Relaxed structures from a DFT study of the aqueous equilibrium [GaF3(H2O)3] ⇌ [GaF3(OH)(H2O)2]⁻ + H⁺

They can include metastable forms and fragments. Learned potentials proposed many of the starting structures.

A dissolved species (3 F, 1 Ga, 4 H and 2 O atoms, singlet), relaxed in B3LYP-D4 in a continuum of water:
10
pbc="F F F"
Ga -0.065 0.1 -0.006
F -0.04 1.35 1.304
F -1.071 0.254 -1.505
F 0.972 -1.377 0.199
O 1.447 1.131 -0.971
O -1.684 -0.796 0.922
H 1.755 0.718 -1.797
H 2.246 1.281 -0.436
H -2.04 -1.572 0.454
H -1.521 -1.089 1.836

A dissolved species (3 F, 1 Ga, 4 H and 2 O atoms, singlet), relaxed in B3LYP-D4 in a continuum of water:
10
pbc="F F F"
Ga -0.01 0.01 0.056
F -1.02 1.024 -1.057
F 1.154 -1.174 -0.672
F -0.173 0.19 1.851
O -1.534 -1.391 0.104
O 1.517 1.407 0.096
H -1.383 -2.145 0.7
H 1.269 2.281 0.446
H -1.76 -1.777 -0.761
H 1.941 1.576 -0.763

A dissolved species (3 F, 1 Ga, 6 H and 3 O atoms, singlet), relaxed in B3LYP-D4 in a continuum of water:
13
pbc="F F F"
Ga -0.131 0.24 -0.554
F -0.345 1.038 -2.217
F 0.886 -1.192 -1.152
F -1.093 1.506 0.4
O 1.621 1.307 -0.179
O 0.099 -0.691 1.35
O -1.852 -0.902 -0.788
H 1.57 1.897 0.592
H -2.498 -0.821 -0.066
H 0.916 -1.21 1.436
H -1.678 -1.855 -0.883
H 0.097 -0.068 2.097
H 2.407 0.751 -0.037

A dissolved species (3 F, 1 Ga, 4 H and 2 O atoms, singlet), relaxed in B3LYP-D4 in a continuum of water:
10
pbc="F F F"
Ga -0.053 -0.163 -0.854
F 1.207 -1.383 -1.33
F -1.828 -0.423 -1.15
F 0.248 1.046 -2.217
O 0.554 1.256 0.412
O -0.313 -1.309 0.869
H 0.524 2.165 0.063
H -1.007 -1.01 1.481
H 0.187 1.273 1.314
H 0.482 -1.451 1.413

A dissolved species (3 F, 1 Ga, 6 H and 3 O atoms, singlet), relaxed in B3LYP-D4 in a continuum of water:
13
pbc="F F F"
Ga 0.691 -0.025 -0.53
F 0.468 -0.234 -2.362
F 1.592 1.6 -0.547
F 2.155 -1.139 -0.304
O -1.176 0.947 -0.568
O -0.507 -1.7 -0.181
O 0.549 0.239 1.551
H -1.379 1.291 -1.455
H -1.417 -1.51 0.102
H 0.734 1.154 1.825
H -0.3 0.003 1.964
H -1.263 1.703 0.038
H -0.147 -2.329 0.467

A dissolved species (3 F, 1 Ga, 6 H and 3 O atoms, singlet), relaxed in B3LYP-D4 in a continuum of water:
13
pbc="F F F"
Ga -0.661 -0.641 -0.141
F -1.243 -1.664 1.294
F -2.317 -0.106 -0.786
F -0.327 -2.018 -1.341
O -0.648 0.966 1.212
O 1.334 -0.903 0.47
O 0.143 0.748 -1.494
H -0.481 0.687 2.129
H -0.021 1.687 1.033
H 1.894 -1.282 -0.229
H 1.802 -0.113 0.79
H 0.99 1.158 -1.247
H -0.464 1.482 -1.69

A dissolved species with 12 outer waters (3 F, 1 Ga, 30 H and 15 O atoms, singlet), relaxed in B3LYP-D4 in a continuum of water:
49
pbc="F F F"
Ga 0.116 1.173 0.466
F -0.166 1.551 -1.373
F 1.454 -0.127 0.016
F -1.053 2.561 1.007
O 1.66 2.533 0.523
O 0.377 0.672 2.404
O -1.376 -0.165 0.443
H 1.456 3.317 1.086
H -1.243 -0.98 0.998
H 0.93 -0.139 2.566
H -1.703 -0.518 -0.433
H 0.736 1.388 3.004
H 2.492 2.116 0.867
O -2.391 -1.405 -1.704
H -1.62 -1.865 -2.115
H -2.839 -2.086 -1.148
O 1.269 2.606 4.014
H 1.051 3.392 3.463
H 2.237 2.599 4.071
O 3.686 0.86 1.158
H 3.009 0.257 0.779
H 3.737 0.616 2.095
O 1.882 -1.506 2.911
H 1.605 -1.96 3.722
H 1.783 -2.171 2.211
O -2.503 1.2 -2.698
H -2.663 0.28 -2.399
H -1.701 1.45 -2.189
O -0.062 -2.486 -2.68
H -0.022 -3.075 -3.448
H 0.335 -1.619 -2.975
O -1.203 0.699 -5.071
H -1.748 0.94 -4.278
H -1.076 1.531 -5.552
O 0.457 4.401 2.109
H -0.307 3.9 1.733
H 0.285 5.342 1.963
O 1.037 -2.756 -0.135
H 0.667 -2.838 -1.043
H 1.251 -1.797 -0.071
O -3.381 -3.197 0.145
H -2.581 -3.111 0.714
H -3.407 -4.129 -0.119
O 0.858 -0.038 -3.341
H 0.229 0.23 -4.05
H 0.581 0.51 -2.573
O -1.065 -2.598 1.524
H -0.259 -2.778 0.964
H -0.811 -2.781 2.441

A dissolved species (3 F, 1 Ga, 1 H and 1 O atoms, charge -1, singlet), relaxed in B3LYP-D4 in a continuum of water:
6
pbc="F F F"
Ga -0.029 0.346 -0.033
F -0.023 1.648 1.236
F 1.281 0.766 -1.227
F -1.594 0.503 -0.954
O 0.2 -1.263 0.803
H 0.166 -2.001 0.175

A dissolved species (3 F, 1 Ga, 3 H and 2 O atoms, charge -1, singlet), relaxed in B3LYP-D4 in a continuum of water:
9
pbc="F F F"
Ga -0.085 -0.007 -0.643
F -1.861 0.471 -0.681
F 0.175 0.135 -2.499
F 0.151 -1.832 -0.567
O -0.478 -0.136 1.542
O 1.259 1.139 -0.088
H 1.756 1.445 -0.861
H -1.203 -0.745 1.756
H 0.286 -0.469 2.041

A dissolved species (3 F, 1 Ga, 5 H and 3 O atoms, charge -1, singlet), relaxed in B3LYP-D4 in a continuum of water:
12
pbc="F F F"
Ga -0.588 0.094 -0.593
F -1.786 1.54 -0.776
F -1.04 -0.783 -2.203
F -1.747 -0.954 0.455
O 0.981 0.975 -1.177
O -0.075 0.871 1.45
O 0.797 -1.545 -0.131
H 0.743 1.868 -1.463
H 0.878 1.025 1.558
H -0.31 0.217 2.128
H 1.683 -1.247 0.129
H 0.464 -2.061 0.622

A dissolved species (3 F, 1 Ga, 3 H and 2 O atoms, charge -1, singlet), relaxed in B3LYP-D4 in a continuum of water:
9
pbc="F F F"
Ga 0.058 -0.57 -0.657
F 0.665 0.703 -1.836
F -1.757 -0.858 -0.682
F 0.507 -2.042 -1.721
O 1.063 -1.063 0.814
O -0.594 1.295 0.486
H 0.969 -0.425 1.535
H -1.06 1.097 1.315
H 0.15 1.862 0.746

A dissolved species (3 F, 1 Ga, 3 H and 2 O atoms, charge -1, singlet), relaxed in B3LYP-D4 in a continuum of water:
9
pbc="F F F"
Ga 0.225 0.741 0.285
F 1.491 -0.18 1.251
F 0.739 1.11 -1.442
F 0.617 2.425 0.991
O -1.558 0.702 0.757
O -0.142 -1.339 -0.615
H 0.405 -1.99 -0.145
H -1.965 -0.12 0.447
H 0.189 -1.347 -1.528

A dissolved species with 12 outer waters (3 F, 1 Ga, 25 H and 13 O atoms, charge -1, singlet), relaxed in B3LYP-D4 in a continuum of water:
42
pbc="F F F"
Ga 0.413 0.77 -1.481
F 0.182 2.496 -0.959
F 2.216 0.446 -1.445
F -0.053 0.666 -3.24
O -0.549 -0.32 -0.394
H -0.681 -1.233 -0.774
O -0.619 -3.611 1.451
H -0.133 -2.782 1.681
H -1.408 -3.603 2.014
O -3.662 1.975 -1.649
H -3.422 1.549 -0.786
H -4.625 2.083 -1.62
O -0.935 -2.849 -1.224
H -1.867 -2.773 -1.537
H -0.964 -3.225 -0.315
O -2.772 0.086 -3.444
H -3.127 0.779 -2.836
H -1.806 0.238 -3.443
O 3.793 2.352 -0.059
H 3.349 1.709 -0.643
H 3.042 2.769 0.428
O -3.41 -2.32 -2.316
H -4.091 -2.132 -1.653
H -3.192 -1.438 -2.716
O -2.79 0.752 0.629
H -3.364 0.024 0.91
H -1.973 0.315 0.267
O 1.547 3.219 1.329
H 1.494 2.463 1.957
H 0.949 2.985 0.591
O 0.748 -1.212 1.8
H 0.245 -0.81 1.044
H 1.631 -1.396 1.393
O 4.26 0.622 2.087
H 4.224 1.268 1.343
H 3.421 0.787 2.57
O 3.181 -1.392 0.495
H 3.654 -0.748 1.075
H 2.885 -0.848 -0.26
O 1.642 1.035 3.062
H 1.332 1.097 3.978
H 1.236 0.209 2.689

A dissolved species with 12 outer waters (3 F, 1 Ga, 27 H and 14 O atoms, charge -1, singlet), relaxed in B3LYP-D4 in a continuum of water:
45
pbc="F F F"
Ga -0.967 -0.481 1.406
F -0.195 -0.82 3.054
F 0.14 -0.325 -0.095
F -0.746 1.406 1.677
O -2.815 -0.358 1.278
O -0.979 -2.495 1.084
H -0.061 -2.904 1.12
H -3.219 -1.238 1.283
H -1.364 -2.715 0.189
O 2.596 -1.488 -0.386
H 3.07 -1.017 0.336
H 1.717 -1.057 -0.388
O -1.877 2.889 -0.292
H -2.553 2.239 -0.609
H -1.434 2.414 0.447
O 1.501 -3.471 1.228
H 1.95 -2.896 0.563
H 1.791 -3.071 2.083
O -2.057 -3.033 -1.301
H -2.932 -3.434 -1.188
H -2.212 -2.231 -1.86
O 1.896 2.069 1.637
H 0.944 1.829 1.666
H 2.038 2.453 0.738
O 0.013 0.342 -2.714
H 0.117 0.089 -1.772
H -0.019 1.326 -2.683
O 2.221 -1.943 3.443
H 2.782 -1.302 2.95
H 1.33 -1.533 3.407
O -0.035 3.064 -2.217
H -0.269 3.769 -2.838
H -0.752 3.056 -1.518
O 3.529 -0.074 1.832
H 4.426 0.258 1.986
H 2.944 0.732 1.784
O -2.426 -0.772 -2.821
H -2.737 -0.908 -3.729
H -1.533 -0.334 -2.897
O 2.363 3.104 -0.888
H 1.514 3.155 -1.393
H 2.671 4.021 -0.824
O -3.667 0.908 -0.957
H -3.303 0.358 -1.686
H -3.402 0.417 -0.135

A dissolved species with 12 outer waters (3 F, 1 Ga, 29 H and 15 O atoms, charge -1, singlet), relaxed in B3LYP-D4 in a continuum of water:
48
pbc="F F F"
Ga 0.012 1.077 0.035
F -0.649 2.859 -0.213
F 0.004 0.724 -1.871
F -1.758 0.402 0.15
O 1.862 1.605 0.079
O -0.105 1.343 2.091
O 0.622 -0.888 0.307
H 2.097 2.204 -0.66
H 0.766 1.604 2.479
H -0.466 0.592 2.633
H 1.59 -1.038 0.355
H 0.148 -1.538 0.887
O -0.856 -2.664 1.684
H -1.5 -2.834 0.945
H -0.439 -3.515 1.886
O 3.301 -0.562 -0.124
H 4.102 -0.569 0.419
H 2.88 0.349 -0.012
O -1.388 -1.552 -2.462
H -0.619 -2.103 -2.738
H -0.976 -0.698 -2.199
O -2.533 -2.889 -0.415
H -2.694 -3.78 -0.76
H -2.119 -2.38 -1.168
O -4.746 -1.827 0.986
H -4.005 -2.19 0.456
H -4.352 -1.047 1.441
O -1.239 -0.668 3.496
H -0.912 -0.887 4.381
H -1.115 -1.478 2.944
O 0.944 -2.906 -3.174
H 1.49 -2.092 -3.013
H 1.204 -3.524 -2.475
O -0.014 4.125 -2.411
H -0.146 5.072 -2.255
H -0.309 3.677 -1.575
O -3.483 0.396 2.141
H -2.892 0.045 2.836
H -2.866 0.488 1.374
O 2.46 2.143 2.581
H 2.368 2.053 1.586
H 2.505 3.096 2.753
O 2.227 -0.531 -2.75
H 1.438 -0.021 -2.45
H 2.773 -0.609 -1.942
O 2.574 3.265 -2.121
H 3.131 4.01 -1.853
H 1.682 3.661 -2.286

A dissolved species with 12 outer waters (3 F, 1 Ga, 29 H and 15 O atoms, charge -1, singlet), relaxed in B3LYP-D4 in a continuum of water:
48
pbc="F F F"
Ga 0.225 -0.222 0.123
F 1.548 -0.485 -1.254
F -0.146 -2.122 0.185
F -1.141 -0.062 -1.232
O 0.554 1.672 0.208
O -1.153 -0.082 1.647
O 1.656 -0.532 1.555
H 0.201 2.071 1.015
H -1.616 0.802 1.742
H -1.834 -0.793 1.633
H 1.822 -1.457 1.886
H 2.547 -0.158 1.306
O -4.964 1.324 -0.869
H -4.511 0.44 -0.866
H -5.527 1.322 -0.081
O 4.03 0.553 0.896
H 3.736 1.29 0.297
H 4.546 -0.042 0.331
O -0.727 2.52 -1.977
H -1.074 1.616 -2.108
H -0.213 2.371 -1.133
O -3.01 3.247 -0.473
H -2.252 3.047 -1.068
H -3.697 2.569 -0.68
O 2.163 -3.016 2.476
H 3.086 -3.093 2.762
H 2.113 -3.502 1.613
O 2.934 2.561 -0.563
H 2.037 2.287 -0.213
H 2.852 2.346 -1.512
O 1.742 -4.002 -0.027
H 2.432 -3.524 -0.543
H 0.985 -3.372 -0.033
O -3.589 -1.014 -1.03
H -3.51 -1.566 -0.227
H -2.671 -0.664 -1.147
O 1.826 1.504 -3.064
H 0.996 1.993 -2.9
H 1.744 0.73 -2.462
O -2.188 2.331 1.934
H -2.504 2.697 1.062
H -2.95 2.39 2.53
O 3.457 -2.316 -1.434
H 2.795 -1.588 -1.351
H 4.208 -2.037 -0.889
O -2.575 -2.4 1.214
H -1.684 -2.56 0.824
H -2.702 -3.077 1.895
